Relaxed structures: P-43m Cu3NbSe4(100) on P4/nmm LaOBr(001)

2 cells of Cu3NbSe4(100) on 4 of LaOBr(001), with [011] along [100]; the film is strained by +4.2% and +4.2% in the plane and −1.6% along its normal. The learned potential PET-MAD placed the film on the substrate, for up to three pairs of terminations. DFT then relaxed up to 6 Å on each side of the interface, with the rest of the substrate held and the rest of the film rigid, and the same atoms of each slab alone.

The interface (24 Br, 24 Cu, 24 La, 8 Nb, 24 O and 32 Se atoms), relaxed in r2SCAN+rVV10:
136
Lattice="8.2866 0 0 0 8.2866 0 0 0 57.6" pbc="T T F"
Br 2.07 0.003 7.18
Br 6.214 0.003 7.18
Br 2.07 4.146 7.18
Br 6.214 4.146 7.18
La 0.003 2.072 8.768
La 4.147 2.072 8.768
La 0.003 6.215 8.768
La 4.147 6.215 8.768
O 0.007 0.002 9.965
O 4.15 0.002 9.965
O 2.076 2.072 9.963
O 6.22 2.072 9.963
O 0.007 4.145 9.965
O 4.15 4.145 9.965
O 2.076 6.216 9.963
O 6.22 6.216 9.963
La 2.073 0.003 11.166
La 6.216 0.003 11.166
La 2.073 4.146 11.166
La 6.216 4.146 11.166
Br 0 2.072 12.657
Br 4.143 2.072 12.657
Br 0 6.215 12.657
Br 4.143 6.215 12.657
Br 2.072 0 14.683
Br 6.215 0 14.683
Br 2.072 4.143 14.683
Br 6.215 4.143 14.683
La 0 2.072 16.176
La 4.143 2.072 16.176
La 0 6.215 16.176
La 4.143 6.215 16.176
O 0 0 17.37
O 4.143 0 17.37
O 2.072 2.072 17.37
O 6.215 2.072 17.37
O 0 4.143 17.37
O 4.143 4.143 17.37
O 2.072 6.215 17.37
O 6.215 6.215 17.37
La 2.072 0 18.565
La 6.215 0 18.565
La 2.072 4.143 18.565
La 6.215 4.143 18.565
Br 0 2.072 20.058
Br 4.143 2.072 20.058
Br 0 6.215 20.058
Br 4.143 6.215 20.058
Br 2.072 0 22.084
Br 6.215 0 22.084
Br 2.072 4.143 22.084
Br 6.215 4.143 22.084
La 0.001 2.08 23.604
La 4.145 2.078 23.557
La 0.002 6.207 23.603
La 4.144 6.209 23.557
O 4.145 0 24.729
O 0.003 0 24.779
O 2.085 2.082 24.768
O 6.207 2.081 24.768
O 0.002 4.143 24.825
O 4.146 4.144 24.769
O 2.084 6.205 24.768
O 6.208 6.205 24.768
La 2.106 0 25.945
La 6.185 0 25.945
La 2.114 4.143 25.988
La 6.178 4.144 25.988
Br 4.147 2.025 27.489
Br 0.004 2.073 27.472
Br 0.004 6.214 27.473
Br 4.147 6.261 27.489
Cu 0.008 0.001 28.789
Se 2.058 4.144 29.991
Se 6.245 4.144 29.991
Se 2.048 0.001 30.057
Se 6.256 0.001 30.06
Nb 4.152 4.144 31.245
Nb 0.009 0 31.441
Cu 2.043 2.126 31.372
Cu 6.261 2.126 31.373
Cu 2.043 6.162 31.372
Cu 6.262 6.162 31.373
Se 4.152 2.145 32.679
Se 4.152 6.144 32.678
Se 0.009 2.04 32.782
Se 0.01 6.248 32.783
Cu 0.011 0.002 34.148
Cu 4.155 4.145 34.073
Se 2.038 0.006 35.503
Se 2.129 4.14 35.504
Se 6.182 4.149 35.503
Se 6.272 8.283 35.504
Cu 2.08 2.072 36.886
Cu 6.229 2.072 36.874
Nb 4.155 4.141 36.878
Cu 2.086 6.215 36.874
Cu 6.224 6.215 36.886
Nb 0.012 8.284 36.878
Se 0.004 2.027 38.253
Se 4.158 2.113 38.252
Se 4.148 6.17 38.253
Se 0.015 6.256 38.252
Cu 0.009 -0.001 39.642
Cu 4.152 4.143 39.642
Se 2.038 0.006 41.033
Se 2.129 4.14 41.034
Se 6.182 4.149 41.033
Se 6.272 8.283 41.034
Cu 2.08 2.072 42.416
Cu 6.229 2.072 42.405
Nb 4.155 4.141 42.408
Cu 2.086 6.215 42.405
Cu 6.224 6.215 42.416
Nb 0.012 8.284 42.408
Se 0.004 2.027 43.783
Se 4.158 2.113 43.782
Se 4.148 6.17 43.783
Se 0.015 6.256 43.782
Cu 0.009 -0.001 45.172
Cu 4.152 4.143 45.172
Se 2.13 4.141 46.53
Se 6.181 4.141 46.525
Se 2.018 8.284 46.591
Se 6.291 8.285 46.592
Cu 2.036 2.092 47.917
Cu 6.283 2.097 47.913
Nb 4.157 4.141 47.877
Cu 2.031 6.189 47.913
Cu 6.285 6.186 47.915
Nb 0.012 8.285 48.023
Se 0.013 2.079 49.277
Se 4.158 2.094 49.288
Se 0.013 6.204 49.279
Se 4.154 6.194 49.28
Cu 4.146 4.147 50.431

The strained slab of P-43m Cu3NbSe4(100) alone (24 Cu, 8 Nb and 32 Se atoms), relaxed in r2SCAN+rVV10:
64
Lattice="8.2866 0 0 0 8.2866 0 0 0 34.56" pbc="T T F"
Cu 0.013 0.001 6.491
Se 2.055 0 7.631
Se 6.258 0 7.631
Se 2.078 4.143 7.638
Se 6.234 4.144 7.637
Nb 4.157 4.144 8.893
Cu 2.051 2.128 9.011
Cu 6.263 2.127 9.011
Cu 2.049 6.159 9.012
Cu 6.263 6.16 9.011
Nb 0.013 0.001 9.05
Se 4.157 2.13 10.322
Se 4.156 6.159 10.321
Se 0.013 2.033 10.401
Se 0.013 6.256 10.402
Cu 4.158 4.145 11.708
Cu 0.015 0.003 11.768
Se 2.041 0.008 13.131
Se 2.132 4.142 13.132
Se 6.184 4.151 13.131
Se 6.275 8.285 13.132
Nb 0.015 0 14.506
Cu 2.083 2.074 14.514
Cu 6.232 2.074 14.502
Nb 4.158 4.143 14.506
Cu 2.089 6.217 14.502
Cu 6.227 6.217 14.514
Se 0.008 2.029 15.881
Se 4.161 2.115 15.88
Se 4.151 6.172 15.881
Se 0.018 6.258 15.88
Cu 0.012 0.001 17.27
Cu 4.155 4.145 17.27
Se 2.041 0.008 18.661
Se 2.132 4.142 18.662
Se 6.184 4.151 18.661
Se 6.275 8.285 18.662
Nb 0.015 0 20.036
Cu 2.083 2.074 20.044
Cu 6.232 2.074 20.033
Nb 4.158 4.143 20.036
Cu 2.089 6.217 20.033
Cu 6.227 6.217 20.044
Se 0.008 2.029 21.411
Se 4.161 2.115 21.41
Se 4.151 6.172 21.411
Se 0.018 6.258 21.41
Cu 0.012 0.001 22.8
Cu 4.155 4.145 22.8
Se 2.021 0 24.219
Se 6.294 0.001 24.22
Se 2.133 4.143 24.158
Se 6.184 4.143 24.153
Cu 2.039 2.094 25.545
Cu 6.286 2.099 25.541
Nb 4.16 4.143 25.504
Cu 2.034 6.191 25.541
Cu 6.288 6.188 25.543
Nb 0.015 0 25.651
Se 0.017 2.081 26.905
Se 4.161 2.096 26.916
Se 0.016 6.206 26.907
Se 4.157 6.196 26.908
Cu 4.149 4.149 28.059
